Relaxed structures: Pbam PbZrO3(100) on F-43m AgI(110)

1 cell of PbZrO3(100) on 3 of AgI(110), with [001] along [1-1-2]; the film is strained by −2.6% and −4.5% in the plane and +3.5% along its normal. The learned potential PET-MAD placed the film on the substrate, for up to three pairs of terminations. DFT then relaxed up to 6 Å on each side of the interface, with the rest of the substrate held and the rest of the film rigid, and the same atoms of each slab alone.

The interface (24 Ag, 24 I, 84 O, 28 Pb and 28 Zr atoms), relaxed in r2SCAN+rVV10:
188
Lattice="4.6049 6.5123 0 -9.2098 6.5123 0 0 0 53.76" pbc="T T F"
I -0.395 1.716 6.999
I -5 8.228 6.999
I -0.395 8.228 6.999
Ag -2.735 2.559 8.33
Ag -7.34 9.072 8.33
Ag -2.735 9.072 8.33
Ag -8.937 6.713 9.226
Ag -4.332 6.713 9.226
Ag 0.273 6.713 9.226
I -6.726 5.031 9.507
I -2.121 5.031 9.507
I 2.484 5.031 9.507
I 0 1.628 11.705
Ag -2.302 3.256 11.705
Ag 2.302 3.256 11.705
I -4.605 8.14 11.705
I 0 8.14 11.705
Ag -2.302 9.768 11.705
Ag 0 0 14.007
I -6.907 4.884 14.007
I -2.302 4.884 14.007
I 2.302 4.884 14.007
Ag -4.605 6.512 14.007
Ag 0 6.512 14.007
I 0 1.628 16.31
Ag -2.302 3.256 16.31
Ag 2.302 3.256 16.31
I -4.605 8.14 16.31
I 0 8.14 16.31
Ag -2.302 9.768 16.31
Ag 0 0 18.612
I -6.907 4.884 18.612
I -2.302 4.884 18.612
I 2.302 4.884 18.612
Ag -4.605 6.512 18.612
Ag 0 6.512 18.612
Ag -2.343 9.377 20.621
I 0.042 1.686 20.922
I 0.141 8.113 20.916
Ag -2.155 3.464 21.036
Ag -6.71 9.819 21.015
I -4.619 7.987 21.081
Ag -4.714 11.872 21.83
Ag -0.467 5.76 22.262
I -6.594 5.063 22.393
I 2.063 4.997 23.252
I -2.597 4.63 23.552
O -6.981 7.633 24.536
O -4.339 10.579 24.661
Pb -0.35 2.434 25.001
Zr -7.854 5.772 25.052
Zr -5.588 9.014 25.122
Ag -4.509 5.711 25.174
Pb -1.86 8.74 25.346
O -4.294 7.86 26.001
O -6.495 5.026 26.169
O -9.043 6.674 26.335
O -0.038 4.154 26.376
O -1.88 2.041 26.566
O -0.05 9.394 26.601
O -1.715 6.846 26.665
O -6.471 9.677 26.714
Pb -2.056 4.093 27.571
O -2.572 9.285 27.604
Zr -1.004 0.807 27.917
Zr 1.303 4.075 27.89
O -4.352 5.679 27.863
O 2.17 5.897 27.924
Pb 0.172 7.477 27.863
Zr -5.585 4.097 27.985
Zr -3.236 7.337 27.97
Pb -6.656 7.307 28.154
Pb -4.438 10.567 28.303
O 0.561 2.159 28.368
O -6.886 5.105 29.245
O -4.698 8.289 29.162
O -2.004 1.995 29.434
O -0.152 4.677 29.37
O -0.114 9.616 29.546
O -2.098 6.872 29.586
O 2.477 3.677 29.651
O 4.393 6.385 29.654
Pb 0.132 2.475 30.617
O -6.962 7.509 30.606
O -4.155 10.402 30.795
Zr -3.325 2.49 30.917
Zr -1.021 5.747 30.915
Pb 2.526 5.667 30.889
Zr -7.929 5.745 31.029
Zr -5.626 9.004 31.032
Pb -4.514 5.771 31.228
O 0.448 7.147 31.16
O -2.454 4.317 31.295
Pb -2.136 8.981 31.269
O -6.532 5.071 32.342
O -4.535 7.908 32.348
O -1.953 6.84 32.501
O -0.067 9.515 32.496
O -6.654 9.972 32.497
O -4.577 12.899 32.498
O -2.09 1.94 32.639
O -0.09 4.773 32.641
O -4.172 5.529 33.696
Pb 0.115 7.383 33.721
Pb -2.112 4.083 33.756
O -2.471 9.213 33.826
Zr -1.004 0.843 33.958
Zr 1.298 4.102 33.96
Zr -5.609 4.102 34.073
Zr -3.304 7.36 34.071
O 2.134 5.955 34.199
O 0.434 2.27 34.34
Pb -6.719 7.338 34.272
Pb -4.494 10.636 34.306
O -6.7 5.195 35.39
O -4.696 8.035 35.388
O -2.053 6.718 35.541
O 0.022 9.643 35.538
O -6.556 10.102 35.533
O -4.674 12.773 35.539
O -1.933 1.813 35.686
O 0.066 4.651 35.681
O -7.058 7.574 36.733
Pb 0.088 2.51 36.8
Pb 2.468 5.725 36.761
O -4.155 10.402 36.879
Zr -3.325 2.49 37.001
Zr -1.021 5.747 36.999
Zr -7.929 5.745 37.113
Zr -5.626 9.004 37.116
O 0.448 7.147 37.243
Pb -4.514 5.771 37.312
O -2.454 4.317 37.379
Pb -2.136 8.981 37.353
O -6.532 5.071 38.425
O -4.535 7.908 38.432
O -1.953 6.84 38.585
O -0.067 9.515 38.58
O -6.654 9.972 38.581
O -4.577 12.899 38.582
O -2.09 1.94 38.723
O -0.09 4.773 38.724
Pb -2.112 4.083 39.839
O -4.172 5.529 39.779
Pb 0.115 7.383 39.805
O -2.471 9.213 39.909
Zr -1.004 0.843 40.041
Zr 1.298 4.102 40.043
Zr -5.609 4.102 40.157
Zr -3.304 7.36 40.155
O 2.134 5.955 40.283
O 0.434 2.27 40.423
Pb -6.719 7.338 40.356
Pb -4.494 10.636 40.389
O -4.486 3.171 41.545
O -2.053 6.609 41.542
O -6.468 10.04 41.523
O -4.59 12.699 41.526
O -6.596 5.17 41.593
O -4.638 7.932 41.596
O -1.863 1.696 41.819
O 0.204 4.627 41.817
O -7.149 7.633 42.689
Pb 2.311 5.836 42.755
O 0.439 7.151 42.767
Pb 0.026 2.56 42.881
Zr -3.343 2.504 43.108
Zr -1.044 5.755 43.106
O -4.2 10.432 43.144
Zr -7.937 5.754 43.165
Pb -2.08 8.936 43.197
Zr -5.641 9.005 43.17
O -2.147 4.095 43.372
Pb -4.476 5.753 43.388
O -6.437 5.426 44.528
O -1.904 7.038 44.472
O -4.84 7.7 44.534
O -0.23 9.383 44.478
O -8.935 6.626 44.797
O -6.8 9.667 44.787
O 0.196 5.244 44.862
O 2.166 8.013 44.853
Pb -0.205 7.597 45.828
Pb -6.495 7.159 45.891
Zr -1.054 0.851 46.01
Zr 1.276 4.151 46.01
O 0.098 2.508 46.601
O 2.48 5.706 46.702

The strained slab of Pbam PbZrO3(100) alone (84 O, 28 Pb and 28 Zr atoms), relaxed in r2SCAN+rVV10:
140
Lattice="4.6049 6.5123 0 -9.2098 6.5123 0 0 0 35.84" pbc="T T F"
O -6.728 7.308 6.84
O -4.515 10.627 6.758
Zr -7.913 5.675 7.438
Zr -5.58 8.967 7.438
Pb -0.127 2.607 7.601
Pb -1.852 8.73 7.674
O -4.195 8.313 8.591
O -2.24 11.105 8.6
O -9.021 6.685 8.677
O -6.878 9.669 8.697
O -1.798 2.11 8.938
O -0.183 4.362 8.924
O -1.796 6.929 9.018
O -0.138 9.293 9.01
Pb -2.116 4.054 10.101
O -4.539 5.757 10.114
O 2.141 5.914 10.214
Zr -1.017 0.794 10.299
Zr 1.314 4.085 10.292
Pb 0.061 7.398 10.295
Zr -5.59 4.068 10.359
Zr -3.295 7.31 10.364
Pb -6.658 7.254 10.523
O -2.487 9.189 10.633
O 0.534 2.167 10.732
Pb -4.336 10.495 10.699
O -6.912 5.193 11.601
O -4.805 8.186 11.596
O -2.03 1.953 11.79
O -0.127 4.66 11.779
O 2.482 3.679 12.009
O 4.368 6.333 12.005
O -2.187 6.7 11.963
O -0.035 9.733 11.955
Pb 0.138 2.454 13.009
O -7.055 7.536 13.047
O -4.163 10.373 13.178
Zr -3.333 2.461 13.3
Pb 2.527 5.645 13.297
Zr -1.029 5.718 13.298
Zr -7.937 5.716 13.412
Zr -5.634 8.975 13.416
O 0.44 7.117 13.543
Pb -4.522 5.741 13.611
O -2.463 4.288 13.678
Pb -2.145 8.952 13.652
O -6.54 5.042 14.725
O -4.543 7.879 14.731
O -1.961 6.811 14.884
O -0.075 9.486 14.879
O -6.662 9.942 14.88
O -4.585 12.87 14.882
O -2.099 1.911 15.023
O -0.098 4.744 15.024
Pb -2.12 4.053 16.139
O -4.18 5.499 16.079
Pb 0.107 7.354 16.105
O -2.479 9.184 16.209
Zr -1.012 0.814 16.341
Zr 1.29 4.072 16.343
Zr -5.617 4.073 16.456
Zr -3.312 7.33 16.455
O 2.126 5.925 16.582
O 0.426 2.24 16.723
Pb -6.727 7.308 16.655
Pb -4.502 10.606 16.689
O -6.708 5.165 17.773
O -4.704 8.006 17.771
O -2.061 6.689 17.924
O 0.014 9.614 17.922
O -6.564 10.072 17.916
O -4.682 12.743 17.922
O -1.941 1.784 18.07
O 0.058 4.622 18.065
Pb 2.46 5.696 19.144
O -7.066 7.544 19.117
Pb 0.08 2.48 19.183
O -4.163 10.373 19.262
Zr -3.333 2.461 19.384
Zr -1.029 5.718 19.382
Zr -7.937 5.716 19.496
Zr -5.634 8.975 19.499
O 0.44 7.117 19.627
Pb -4.522 5.741 19.695
Pb -2.145 8.952 19.736
O -2.463 4.288 19.762
O -6.54 5.042 20.809
O -4.543 7.879 20.815
O -1.961 6.811 20.968
O -0.075 9.486 20.963
O -6.662 9.942 20.964
O -4.585 12.87 20.965
O -2.099 1.911 21.106
O -0.098 4.744 21.107
Pb -2.12 4.053 22.222
O -4.18 5.499 22.163
Pb 0.107 7.354 22.188
O -2.479 9.184 22.293
Zr -1.012 0.814 22.425
Zr 1.29 4.072 22.427
Zr -5.617 4.073 22.54
Zr -3.312 7.33 22.538
O 2.126 5.925 22.666
Pb -6.727 7.308 22.739
O 0.426 2.24 22.806
Pb -4.502 10.606 22.772
O -2.061 6.58 23.925
O 0.111 9.654 23.928
O -6.476 10.011 23.906
O -4.598 12.67 23.909
O -6.604 5.141 23.976
O -4.646 7.903 23.98
O -1.871 1.667 24.203
O 0.196 4.597 24.2
Pb 2.303 5.806 25.138
O -7.157 7.604 25.072
O 0.431 7.121 25.151
Pb 0.018 2.531 25.264
Zr -3.351 2.474 25.491
Zr -7.945 5.724 25.549
Zr -1.052 5.726 25.49
O -4.208 10.402 25.527
Pb -2.088 8.907 25.581
Zr -5.649 8.975 25.553
O -2.155 4.066 25.756
Pb -4.484 5.724 25.771
O -6.445 5.396 26.911
O -1.912 7.009 26.855
O -4.849 7.67 26.917
O -0.238 9.354 26.861
O 0.188 5.215 27.245
O -8.943 6.597 27.18
O 2.158 7.984 27.236
O -6.808 9.637 27.17
Pb -0.213 7.567 28.211
Pb -6.503 7.13 28.274
Zr -1.062 0.821 28.393
Zr 1.268 4.122 28.393
O 0.089 2.479 28.985
O 2.472 5.677 29.085

The interface (24 Ag, 24 I, 84 O, 28 Pb and 28 Zr atoms), relaxed in r2SCAN+rVV10:
188
Lattice="4.6049 6.5123 0 -9.2098 6.5123 0 0 0 53.76" pbc="T T F"
I -0.395 1.716 6.945
I -5 8.228 6.945
I -0.395 8.228 6.945
Ag -2.735 2.559 8.276
Ag -7.34 9.072 8.276
Ag -2.735 9.072 8.276
Ag -8.937 6.713 9.172
Ag -4.332 6.713 9.172
Ag 0.273 6.713 9.172
I -6.726 5.031 9.452
I -2.121 5.031 9.452
I 2.484 5.031 9.452
I 0 1.628 11.651
Ag -2.302 3.256 11.651
Ag 2.302 3.256 11.651
I -4.605 8.14 11.651
I 0 8.14 11.651
Ag -2.302 9.768 11.651
Ag 0 0 13.953
I -6.907 4.884 13.953
I -2.302 4.884 13.953
I 2.302 4.884 13.953
Ag -4.605 6.512 13.953
Ag 0 6.512 13.953
I 0 1.628 16.256
Ag -2.302 3.256 16.256
Ag 2.302 3.256 16.256
I -4.605 8.14 16.256
I 0 8.14 16.256
Ag -2.302 9.768 16.256
Ag 0 0 18.558
I -6.907 4.884 18.558
I -2.302 4.884 18.558
I 2.302 4.884 18.558
Ag -4.605 6.512 18.558
Ag 0 6.512 18.558
Ag -2.495 2.632 20.295
I -4.578 8.445 20.631
I -0.049 1.458 20.943
Ag 1.99 3.339 20.877
I -0.262 7.895 21.065
Ag -2.222 10.13 21.153
Ag -4.901 5.955 21.772
Ag 0.303 5.31 22.294
I -2.534 4.595 22.478
I 2.854 4.412 23.292
I -7.022 5.287 23.392
Ag -0.032 0.334 23.852
O -1.67 1.64 24.551
O -0.004 5.358 24.662
Zr -0.877 3.512 25.158
Zr 1.502 6.72 25.169
Pb -2.206 7.04 25.31
Pb -4.632 3.686 25.416
O 0.334 7.952 26.062
O -2.312 4.146 26.222
O -4.121 6.177 26.324
O -2.068 9.136 26.383
O 0.3 2.976 26.565
O -4.242 11.23 26.61
O 2.213 5.928 26.737
O -6.723 7.35 26.832
Pb -4.705 8.297 27.332
Pb -6.951 5.17 27.603
O -1.749 6.625 27.578
O -4.492 3.656 27.758
Zr 1.301 1.925 28.007
Zr -3.294 5.295 28.043
Zr -5.552 11.668 27.984
Zr -1.063 8.501 28.077
Pb -2.211 2.027 28.283
O -6.371 9.806 28.32
O -0.19 0.565 28.381
Pb 0.207 5.226 28.403
O -2.104 4.266 29.337
O 0.394 7.644 29.258
O -4.304 6.348 29.416
O 0.41 3.024 29.624
O -2.193 9.049 29.603
O -4.183 11.237 29.602
O 2.352 5.676 29.675
O -7.021 7.434 29.743
O -1.967 1.851 30.68
Pb 0.186 0.288 30.775
Pb 2.415 3.584 30.829
O -0.131 5.436 30.879
Zr -5.565 6.839 31
Zr -3.263 10.093 31.001
Zr -0.959 3.583 31.117
Zr 1.341 6.838 31.114
O -4.735 8.691 31.244
Pb -4.379 3.554 31.312
O -6.435 5.011 31.379
Pb -2.144 6.865 31.353
O -2.356 4.246 32.432
O 0.24 7.93 32.426
O 0.296 2.936 32.581
O 2.363 5.871 32.583
O -4.224 6.325 32.585
O -2.33 8.994 32.58
O -6.794 7.392 32.725
O -4.193 11.074 32.724
O -4.721 3.795 33.78
Pb -6.771 5.256 33.84
Pb -4.401 8.456 33.806
O -1.814 6.627 33.91
Zr 1.32 1.964 34.044
Zr 3.621 5.22 34.042
Zr -3.284 5.224 34.156
Zr -0.982 8.478 34.157
O -6.421 9.882 34.284
O -0.119 0.539 34.424
Pb -2.166 1.997 34.357
Pb 0.202 5.194 34.39
O -2.183 4.137 35.472
O 0.412 7.812 35.474
O 0.385 3.072 35.618
O 2.276 5.736 35.623
O -4.306 6.19 35.625
O -2.239 9.121 35.623
O -6.961 7.499 35.766
O -4.365 11.18 35.771
O -1.831 1.756 36.818
Pb 2.461 3.608 36.845
Pb -8.987 6.805 36.884
O -0.131 5.436 36.963
Zr -5.565 6.839 37.083
Zr -3.263 10.093 37.085
Zr -0.959 3.583 37.2
Zr 1.341 6.838 37.197
O -4.735 8.691 37.328
Pb -4.379 3.554 37.396
Pb -2.144 6.865 37.437
O -6.435 5.011 37.463
O -2.356 4.246 38.516
O 0.24 7.93 38.51
O 0.296 2.936 38.665
O 2.363 5.871 38.666
O -4.224 6.325 38.669
O -2.33 8.994 38.664
O -6.794 7.392 38.809
O -4.193 11.074 38.807
O -4.721 3.795 39.864
Pb -6.771 5.256 39.924
Pb -4.401 8.456 39.889
O -1.814 6.627 39.994
Zr 1.32 1.964 40.128
Zr 3.621 5.22 40.126
Zr -3.284 5.224 40.239
Zr -0.982 8.478 40.241
Pb -2.166 1.997 40.44
O -6.421 9.882 40.367
O -0.119 0.539 40.508
Pb 0.202 5.194 40.474
O -2.247 4.107 41.547
O 0.418 7.875 41.547
O 0.348 3.081 41.634
O 2.243 5.763 41.634
O -4.326 6.23 41.7
O -2.282 9.125 41.695
O -6.954 7.567 41.904
O -4.426 11.154 41.91
O -1.823 1.748 42.844
Pb 2.42 3.638 42.848
Pb 0.212 0.307 42.924
O -0.122 5.428 42.974
Zr -5.498 6.843 43.178
Zr -3.249 10.022 43.173
Zr -1.02 3.602 43.276
Zr 1.297 6.887 43.274
O -4.835 8.759 43.526
Pb -4.322 3.513 43.635
O -6.628 5.142 43.606
Pb -2.039 6.773 43.859
O -2.392 4.325 44.466
O 0.171 7.942 44.47
O 0.27 2.826 44.669
O 2.46 5.923 44.666
O -4.318 6.405 44.826
O -2.444 9.072 44.831
O -6.802 7.418 45.166
O -4.234 11.061 45.169
Pb -6.68 5.161 45.86
Pb -4.306 8.384 45.907
Zr 1.181 2.041 46.14
Zr 3.497 5.33 46.142
O 2.445 3.608 46.73
O 0.002 0.451 46.817

The strained slab of Pbam PbZrO3(100) alone (84 O, 28 Pb and 28 Zr atoms), relaxed in r2SCAN+rVV10:
140
Lattice="4.6049 6.5123 0 -9.2098 6.5123 0 0 0 35.84" pbc="T T F"
O -1.892 1.768 6.734
O 0.236 5.147 6.791
Zr -0.851 3.452 7.396
Zr 1.522 6.695 7.375
Pb -2.218 6.885 7.618
Pb -4.652 3.496 7.668
O 0.289 7.828 8.333
O -2.304 4.262 8.357
O -2.065 9.001 8.624
O -4.115 6.258 8.682
O 0.191 2.888 8.9
O 2.334 5.929 8.918
O -4.149 11.088 9.025
O -6.68 7.358 9.148
Pb -4.627 8.361 9.694
O -4.474 3.596 9.931
O -1.736 6.568 9.925
Pb -6.88 5.219 9.965
Zr 1.319 1.911 10.291
Zr -3.298 5.25 10.312
Zr -5.533 11.668 10.26
Zr -1.059 8.445 10.36
Pb -2.18 1.976 10.567
O -6.4 9.831 10.599
O -0.163 0.54 10.693
Pb 0.225 5.181 10.684
O -2.077 4.207 11.583
O 0.394 7.646 11.562
O -4.281 6.231 11.755
O 0.43 3.005 11.925
O 2.349 5.679 11.942
O -2.2 9.049 11.854
O -4.221 11.219 11.949
O -6.998 7.4 12.018
O -1.952 1.823 12.967
Pb 2.442 3.582 13.104
Pb -9.007 6.783 13.082
O -0.122 5.41 13.169
Zr -5.556 6.813 13.289
Zr -3.254 10.067 13.291
Zr -0.95 3.557 13.406
Zr 1.35 6.812 13.403
O -4.726 8.665 13.533
Pb -4.369 3.528 13.602
Pb -2.135 6.839 13.643
O -6.426 4.985 13.669
O -2.347 4.22 14.722
O 0.249 7.904 14.716
O 0.305 2.91 14.871
O 2.373 5.845 14.872
O -4.215 6.299 14.875
O -2.321 8.968 14.87
O -6.784 7.366 15.014
O -4.184 11.048 15.013
O -4.711 3.769 16.07
Pb -6.761 5.23 16.129
Pb -4.392 8.43 16.095
O -1.805 6.601 16.2
Zr 1.33 1.938 16.333
Zr 3.63 5.194 16.331
Zr -3.274 5.198 16.445
Zr -0.973 8.452 16.447
Pb -2.157 1.971 16.646
O -6.412 9.856 16.573
O -0.109 0.513 16.713
Pb 0.211 5.168 16.679
O -2.174 4.111 17.762
O 0.421 7.787 17.764
O 0.395 3.046 17.907
O 2.286 5.71 17.913
O -4.296 6.164 17.915
O -2.23 9.095 17.912
O -6.951 7.473 18.055
O -4.356 11.154 18.06
O -1.822 1.73 19.107
Pb 2.47 3.583 19.134
Pb -8.978 6.78 19.174
O -0.122 5.41 19.252
Zr -5.556 6.813 19.372
Zr -3.254 10.067 19.374
Zr -0.95 3.557 19.49
Zr 1.35 6.812 19.487
O -4.726 8.665 19.617
Pb -4.369 3.528 19.686
Pb -2.135 6.839 19.726
O -6.426 4.985 19.753
O -2.347 4.22 20.805
O 0.249 7.904 20.799
O 0.305 2.91 20.954
O 2.373 5.845 20.956
O -4.215 6.299 20.958
O -2.321 8.968 20.953
O -6.784 7.366 21.098
O -4.184 11.048 21.097
O -4.711 3.769 22.153
Pb -6.761 5.23 22.213
Pb -4.392 8.43 22.179
O -1.805 6.601 22.283
Zr 1.33 1.938 22.417
Zr 3.63 5.194 22.415
Zr -3.274 5.198 22.529
Zr -0.973 8.452 22.53
Pb -2.157 1.971 22.73
O -6.412 9.856 22.657
O -0.109 0.513 22.797
Pb 0.211 5.168 22.763
O -2.238 4.081 23.836
O 0.428 7.85 23.836
O 0.358 3.056 23.924
O 2.253 5.737 23.924
O -4.316 6.204 23.989
O -2.272 9.099 23.985
O -6.945 7.542 24.194
O -4.417 11.128 24.2
O -1.813 1.722 25.133
Pb 2.43 3.612 25.137
Pb -8.988 6.793 25.214
O -0.113 5.402 25.264
Zr -5.489 6.817 25.467
Zr -3.24 9.996 25.462
Zr -1.011 3.577 25.566
Zr 1.307 6.861 25.563
O -4.826 8.734 25.816
Pb -4.312 3.487 25.924
O -6.619 5.116 25.896
Pb -2.029 6.747 26.148
O -2.383 4.299 26.755
O 0.18 7.917 26.76
O 0.279 2.8 26.958
O 2.469 5.898 26.955
O -4.309 6.379 27.115
O -2.434 9.047 27.12
O -6.793 7.392 27.455
O -4.224 11.036 27.459
Pb -6.67 5.136 28.149
Pb -4.297 8.358 28.196
Zr 1.19 2.015 28.429
Zr 3.506 5.304 28.432
O 2.454 3.582 29.019
O 0.011 0.426 29.107
